Relaxed surfaces of Mg2ZnTe3 (Cc)

Miller indices refer to the conventional cell with roughly a = 7.8 Å, b = 13.6 Å, c = 7.8 Å, beta = 109.3°. A slab's termination, or an adsorbate's site, needn't be the most stable one. Unless it was free, the lattice is the bulk crystal's, which may come from another functional.

A (010) slab (8 Mg, 12 Te and 4 Zn atoms), relaxed in r2SCAN+rVV10:
24
Lattice="7.7144 0 0 -2.5404 7.3081 0 0 0 25.6941" pbc="T T F"
Te 0.071 2.807 6.987
Te 2.549 6.334 7.039
Mg 7.453 0.202 7.762
Zn 2.268 3.886 7.787
Mg -1.167 3.597 9.329
Te 3.906 2.725 9.431
Mg 1.409 7.245 9.39
Te -1.209 6.354 9.664
Te 0.06 2.607 11.662
Te 2.728 6.41 11.748
Mg 2.662 3.603 11.774
Zn -2.462 7.267 11.837
Mg -1.195 3.603 13.92
Te -1.129 6.41 13.946
Zn 1.396 7.267 13.857
Te 3.917 2.607 14.032
Te 2.648 6.354 16.03
Te 0.049 2.725 16.263
Mg -2.448 7.245 16.304
Mg 2.69 3.597 16.365
Mg 3.596 0.202 17.932
Zn 6.125 3.886 17.907
Te 3.928 2.807 18.707
Te -1.309 6.334 18.655

A (33-1) slab (20 Mg, 30 Te and 10 Zn atoms), relaxed in r2SCAN+rVV10 with the first 12 atoms held:
60
Lattice="7.7556 0 0 -0.069 21.8603 0 0 0 23.4277" pbc="T T F"
Te 0.909 2.795 11.63
Mg 0.951 0.021 11.705
Mg 3.549 3.669 11.722
Mg 6.141 7.312 11.733
Mg 0.986 10.952 11.745
Te 1.058 13.725 11.736
Zn 3.565 14.589 11.745
Te 3.603 17.249 11.746
Zn 6.062 18.232 11.701
Te 6.029 20.892 11.66
Te 3.503 6.447 11.787
Te 6.095 10.09 11.797
Te 3.319 17.374 7
Te 0.826 2.943 7.104
Te 3.606 6.506 7.058
Te 6.097 9.997 7.117
Te 0.73 13.603 7.05
Te 5.898 21.13 7.119
Mg 3.101 14.769 7.724
Mg 5.674 18.497 7.747
Mg 0.631 0.322 7.775
Mg 3.296 3.894 7.753
Zn 0.517 11.163 7.832
Zn 5.815 7.541 7.858
Zn 7.456 3.624 9.371
Mg 2.282 7.26 9.369
Te 2.202 10.034 9.433
Mg 4.845 10.913 9.419
Mg 7.428 14.556 9.431
Mg 2.272 18.201 9.423
Zn 4.871 21.843 9.423
Te 4.973 2.658 9.538
Te 7.412 6.297 9.469
Te 2.334 20.994 9.499
Te 4.792 13.687 9.577
Te 7.373 17.347 9.562
Te 7.387 17.352 13.834
Te 4.805 13.586 13.865
Te 4.865 2.806 14.004
Mg 7.512 3.684 14.045
Te 7.542 6.459 13.973
Zn 2.32 7.29 14.041
Te 2.344 9.96 13.972
Zn 4.843 10.913 14.026
Mg 7.423 14.568 14.034
Te 2.225 20.998 13.98
Mg 4.935 0.027 14.059
Mg 2.278 18.207 14.065
Zn 0.68 0.323 15.616
Zn 3.158 3.912 15.595
Mg 5.708 7.58 15.661
Mg 0.588 11.184 15.706
Mg 3.197 14.824 15.717
Mg 5.814 18.537 15.728
Te 3.333 6.388 16.287
Te 5.881 10.205 16.331
Te 0.989 2.769 16.358
Te 0.797 13.787 16.432
Te 3.441 17.429 16.447
Te 6.149 21.155 16.402

A (101) slab (20 Mg, 30 Te and 10 Zn atoms), relaxed in r2SCAN+rVV10 with the first 12 atoms held:
60
Lattice="12.5924 0 0 0 13.4438 0 0 0 23.4383" pbc="T T F"
Te 4.736 7.852 11.637
Te 11.032 12.313 11.637
Zn 3.128 1.076 11.729
Mg 9.423 1.131 11.717
Te 4.638 3.255 11.716
Te 10.934 3.467 11.716
Mg 3.127 5.591 11.717
Zn 9.425 5.646 11.729
Mg 9.423 10.043 11.722
Mg 3.127 10.123 11.722
Te 11.022 7.757 11.801
Te 4.725 12.409 11.801
Te 11.076 3.272 7.029
Te 4.78 3.45 7.029
Te 11.144 7.848 6.993
Te 4.847 12.317 6.993
Te 4.898 7.724 7.169
Te 11.194 12.442 7.169
Mg 3.521 1.128 7.723
Mg 9.817 5.594 7.723
Mg 3.562 10.046 7.727
Mg 9.858 10.12 7.727
Zn 9.914 1.132 7.829
Zn 3.618 5.589 7.829
Te 7.867 1.134 9.414
Mg 12.524 3.323 9.39
Mg 6.228 3.399 9.39
Te 1.571 5.588 9.414
Zn 6.236 7.809 9.422
Mg 12.525 7.846 9.389
Mg 6.228 12.32 9.389
Zn 12.532 12.356 9.422
Te 7.764 9.995 9.486
Te 1.468 10.171 9.486
Te 1.532 1.039 9.607
Te 7.828 5.683 9.607
Te 1.559 1.118 13.856
Te 7.855 5.604 13.856
Te 1.454 9.991 13.946
Te 7.75 10.175 13.946
Te 7.812 1.051 13.998
Mg 6.219 3.356 14.049
Mg 12.515 3.366 14.049
Te 1.516 5.671 13.998
Mg 6.218 7.847 14.023
Mg 12.515 12.319 14.023
Zn 12.505 7.811 14.059
Zn 6.209 12.355 14.059
Zn 9.839 1.091 15.618
Zn 3.543 5.631 15.618
Mg 3.576 1.156 15.693
Mg 9.872 5.566 15.693
Mg 3.538 10.048 15.718
Mg 9.834 10.118 15.718
Te 11.211 7.846 16.338
Te 4.915 12.319 16.338
Te 11.055 3.22 16.397
Te 4.759 3.501 16.397
Te 4.795 7.735 16.396
Te 11.091 12.43 16.396

A (13-3) slab (20 Mg, 30 Te and 10 Zn atoms), relaxed in r2SCAN+rVV10 with the first 12 atoms held:
60
Lattice="13.4117 0 0 -4.4818 12.6691 0 0 0 23.4411" pbc="T T F"
Te 2.839 5.487 11.621
Zn 0.644 0.834 11.747
Mg 5.094 0.819 11.724
Mg 9.541 0.779 11.701
Te -1.682 5.625 11.708
Mg 5.077 7.138 11.713
Zn 9.535 7.106 11.704
Mg 0.634 7.17 11.741
Te 2.825 11.776 11.735
Te -1.698 11.945 11.698
Te 7.41 11.972 11.726
Te 7.387 5.563 11.82
Te -1.731 5.497 7.048
Te -1.664 11.736 6.988
Te 7.233 11.821 7.046
Te 2.81 5.268 7.104
Te 7.395 5.502 7.067
Te 2.923 11.707 7.207
Mg 5.076 0.367 7.748
Mg 5.044 6.7 7.735
Zn 9.56 0.295 7.834
Mg 0.601 0.434 7.759
Mg 0.597 6.716 7.757
Zn 9.542 6.68 7.844
Te 9.536 2.344 9.419
Zn 2.824 3.992 9.397
Mg 7.328 4.047 9.418
Mg 11.769 4.02 9.39
Mg -1.659 10.334 9.371
Mg 7.301 10.363 9.4
Te 5.021 2.48 9.487
Te 9.52 8.643 9.538
Te 0.68 8.825 9.5
Te 5.002 8.796 9.494
Zn 2.851 10.366 9.459
Te 0.665 2.445 9.618
Te 9.555 8.693 13.836
Te 0.622 2.324 13.92
Te 5.199 2.491 13.949
Te 9.492 2.477 13.929
Te 5.033 8.823 13.935
Mg 2.855 4 14.018
Mg 11.812 4.026 14.035
Te 0.682 8.776 14.009
Zn 2.847 10.345 14.029
Mg -1.638 10.361 14.036
Mg 7.353 10.381 14.041
Zn 7.356 4.067 14.057
Zn 0.626 0.352 15.602
Zn 0.649 6.728 15.603
Mg 5.103 0.389 15.7
Mg 9.577 0.386 15.694
Mg 5.072 6.729 15.697
Mg 9.599 6.676 15.671
Te 7.327 5.338 16.348
Te 2.858 11.637 16.313
Te -1.47 5.493 16.38
Te 2.757 5.472 16.361
Te -1.717 11.833 16.379
Te 7.426 11.828 16.4

A (010) slab (12 Mg, 18 Te and 6 Zn atoms), relaxed in r2SCAN+rVV10 with the first 12 atoms held:
36
Lattice="7.7144 0 0 -2.5404 7.3081 0 0 0 32.416" pbc="T T F"
Zn 3.867 0.011 13.923
Te -1.188 6.452 13.882
Te 3.852 2.658 13.978
Mg -1.269 3.657 13.978
Te 2.548 6.433 16.102
Mg 0.004 0.007 16.168
Mg 2.591 3.661 16.248
Te -0.039 2.779 16.314
Mg 3.858 0.003 18.438
Te -1.275 6.312 18.438
Te 3.939 2.797 18.534
Zn -1.261 3.665 18.493
Te -0.021 2.882 6.994
Te 2.459 6.402 7.051
Mg 7.382 0.263 7.724
Zn 2.19 3.945 7.77
Mg -1.246 3.661 9.348
Te 3.826 2.786 9.413
Mg 1.335 7.305 9.413
Te -1.291 6.422 9.633
Te -0.026 2.674 11.689
Mg 2.575 3.671 11.74
Zn -0.005 0.024 11.796
Te 2.647 6.475 11.779
Te 0.06 2.82 20.637
Zn 2.582 3.678 20.62
Mg 7.703 0.017 20.676
Te 2.561 6.328 20.727
Te 3.837 2.768 22.783
Mg -1.252 3.651 23.003
Te -1.301 6.44 23.003
Mg 3.881 0.007 23.068
Zn 7.318 0.291 24.646
Mg 2.254 3.917 24.692
Te -0.128 2.748 25.365
Te 2.566 6.536 25.422
